Relaxed structures: Fm-3m Ag(110) on Ima2 Sr2In2O5(100)

6 cells of Ag(110) on 2 of Sr2In2O5(100), with [1-10] along [001]; the film is strained by +0.8% and −1.1% in the plane and +0.5% along its normal. The learned potential PET-MAD placed the film on the substrate, for up to three pairs of terminations. DFT then relaxed up to 6 Å on each side of the interface, with the rest of the substrate held and the rest of the film rigid, and the same atoms of each slab alone.

The interface (Ag48In24O60Sr24), relaxed in r2SCAN+rVV10:
156
Lattice="5.8194 0 0 0 12.1175 0 0 0 50.4" pbc="T T F"
O 2.901 3.75 7.626
O 2.901 9.808 7.626
In 2.843 5.621 7.961
In 2.843 11.68 7.961
O 2.644 0.558 9.644
O 2.644 6.617 9.644
O 5.486 2.569 9.836
O 5.486 8.628 9.836
Sr 3.045 2.961 10.02
Sr 3.045 9.02 10.02
Sr 0.003 0.275 10.316
Sr 0.003 6.334 10.316
O 1.442 4.578 11.647
O 1.442 10.637 11.647
O 4.338 4.659 11.659
O 4.338 10.718 11.659
In 5.775 3.071 11.848
In 5.775 9.13 11.848
In 2.863 0.038 11.991
In 2.863 6.096 11.991
O 1.397 1.531 12.196
O 1.397 7.59 12.196
O 4.327 1.492 12.277
O 4.327 7.551 12.277
Sr 2.935 3.174 13.612
Sr 0.026 5.915 13.612
Sr 2.935 9.232 13.612
Sr 0.026 11.973 13.612
O 5.522 3.508 14.106
O 2.612 5.58 14.106
O 5.522 9.567 14.106
O 2.612 11.639 14.106
In 3.099 0.377 15.878
O 5.189 0.711 15.878
O 2.279 2.318 15.878
In 0.189 2.652 15.878
In 3.099 6.436 15.878
O 5.189 6.77 15.878
O 2.279 8.377 15.878
In 0.189 8.711 15.878
O 5.522 3.508 17.649
O 2.612 5.58 17.649
O 5.522 9.567 17.649
O 2.612 11.639 17.649
Sr 2.935 3.174 18.143
Sr 0.026 5.915 18.143
Sr 2.935 9.232 18.143
Sr 0.026 11.973 18.143
O 4.338 1.479 19.574
O 1.429 1.55 19.574
O 4.338 7.538 19.574
O 1.429 7.609 19.574
In 2.86 0 19.841
In 5.77 3.029 19.841
In 2.86 6.059 19.841
In 5.77 9.088 19.841
O 1.429 4.509 20.108
O 4.338 4.579 20.108
O 1.429 10.568 20.108
O 4.338 10.638 20.108
Sr 0.026 0.144 21.539
Sr 2.935 2.885 21.539
Sr 0.026 6.203 21.539
Sr 2.935 8.944 21.539
O 2.612 0.479 22.033
O 5.522 2.551 22.033
O 2.612 6.537 22.033
O 5.522 8.61 22.033
In 0.189 3.407 23.804
O 2.279 3.741 23.804
O 5.189 5.347 23.804
In 3.099 5.682 23.804
In 0.189 9.465 23.804
O 2.279 9.8 23.804
O 5.189 11.406 23.804
In 3.099 11.74 23.804
O 2.612 0.479 25.576
O 5.522 2.551 25.576
O 2.612 6.537 25.576
O 5.522 8.61 25.576
Sr 0.089 0.17 25.995
Sr 0.052 6.202 26.01
Sr 2.96 2.879 26.079
Sr 2.924 8.962 26.074
O 4.436 10.772 27.372
O 4.415 4.672 27.5
O 1.469 10.511 27.53
O 1.48 4.432 27.556
In 2.826 6.057 27.744
In 5.691 9.09 27.728
In 5.747 3.026 27.826
In 2.869 12.099 27.781
O 1.244 7.454 27.978
O 4.143 7.689 28.025
O 1.328 1.43 28.056
O 4.215 1.612 28.103
Sr 5.614 5.972 29.349
Sr 5.735 11.868 29.313
Sr 2.726 3.149 29.542
Sr 2.509 9.069 29.574
O 0.098 9.494 29.874
O 3.044 5.694 29.969
O 3.059 11.513 29.969
O 0.053 3.537 30.082
Ag 4.785 9.3 31.619
Ag 5.816 1.902 31.66
O 2.363 2.007 31.709
In 3.37 0.161 31.844
In 3.172 6.242 31.941
O 2.765 8.286 31.954
Ag 0.447 4.576 32.068
Ag 3.534 3.519 32.821
Ag 0.52 7.355 32.788
Ag 0.312 11.471 32.783
Ag 2.047 9.509 33.897
Ag 1.844 1.388 34.12
Ag 4.769 1.347 34.188
Ag 4.802 5.503 34.212
Ag 1.899 5.378 34.278
Ag 4.899 9.405 34.306
Ag 0.408 3.372 35.58
Ag 3.35 7.47 35.627
Ag 0.507 11.444 35.613
Ag 3.349 11.447 35.553
Ag 3.355 3.364 35.654
Ag 0.491 7.443 35.663
Ag 4.817 1.335 37.043
Ag 1.906 1.363 37.037
Ag 1.923 9.455 37.039
Ag 1.907 5.395 37.077
Ag 4.814 5.408 37.06
Ag 4.818 9.466 37.094
Ag 0.454 3.384 38.507
Ag 3.364 3.384 38.507
Ag 0.454 7.423 38.507
Ag 3.364 7.423 38.507
Ag 0.454 11.463 38.507
Ag 3.364 11.463 38.507
Ag 1.912 1.365 39.937
Ag 4.822 1.365 39.937
Ag 1.912 5.404 39.937
Ag 4.822 5.404 39.937
Ag 1.912 9.443 39.937
Ag 4.822 9.443 39.937
Ag 0.456 3.385 41.436
Ag 3.365 3.385 41.436
Ag 0.456 7.424 41.436
Ag 3.365 7.424 41.436
Ag 0.456 11.463 41.436
Ag 3.365 11.463 41.436
Ag 1.908 1.365 42.771
Ag 4.818 1.365 42.771
Ag 1.908 5.404 42.771
Ag 4.818 5.404 42.771
Ag 1.908 9.443 42.771
Ag 4.818 9.443 42.771

The strained slab of Fm-3m Ag(110) alone (Ag48), relaxed in r2SCAN+rVV10:
48
Lattice="5.8194 0 0 0 12.1175 0 0 0 23.04" pbc="T T F"
Ag 0.454 3.383 6.529
Ag 3.364 3.383 6.529
Ag 0.454 7.423 6.529
Ag 3.364 7.423 6.529
Ag 0.454 11.462 6.529
Ag 3.364 11.462 6.529
Ag 1.911 1.363 7.865
Ag 4.821 1.363 7.865
Ag 1.911 5.403 7.865
Ag 4.821 5.403 7.865
Ag 1.911 9.442 7.865
Ag 4.821 9.442 7.865
Ag 0.457 3.382 9.363
Ag 3.366 3.382 9.363
Ag 0.457 7.422 9.363
Ag 3.366 7.422 9.363
Ag 0.457 11.461 9.363
Ag 3.366 11.461 9.363
Ag 1.911 1.363 10.793
Ag 4.82 1.363 10.793
Ag 1.911 5.402 10.793
Ag 4.82 5.402 10.793
Ag 1.911 9.441 10.793
Ag 4.82 9.441 10.793
Ag 0.455 3.382 12.246
Ag 3.365 3.382 12.246
Ag 0.455 7.421 12.246
Ag 3.365 7.421 12.246
Ag 0.455 11.46 12.246
Ag 3.365 11.46 12.246
Ag 1.913 1.362 13.677
Ag 4.823 1.362 13.677
Ag 1.913 5.401 13.677
Ag 4.823 5.401 13.677
Ag 1.913 9.441 13.677
Ag 4.823 9.441 13.677
Ag 0.457 3.382 15.176
Ag 3.367 3.382 15.176
Ag 0.457 7.421 15.176
Ag 3.367 7.421 15.176
Ag 0.457 11.46 15.176
Ag 3.367 11.46 15.176
Ag 1.909 1.362 16.511
Ag 4.819 1.362 16.511
Ag 1.909 5.401 16.511
Ag 4.819 5.401 16.511
Ag 1.909 9.441 16.511
Ag 4.819 9.441 16.511
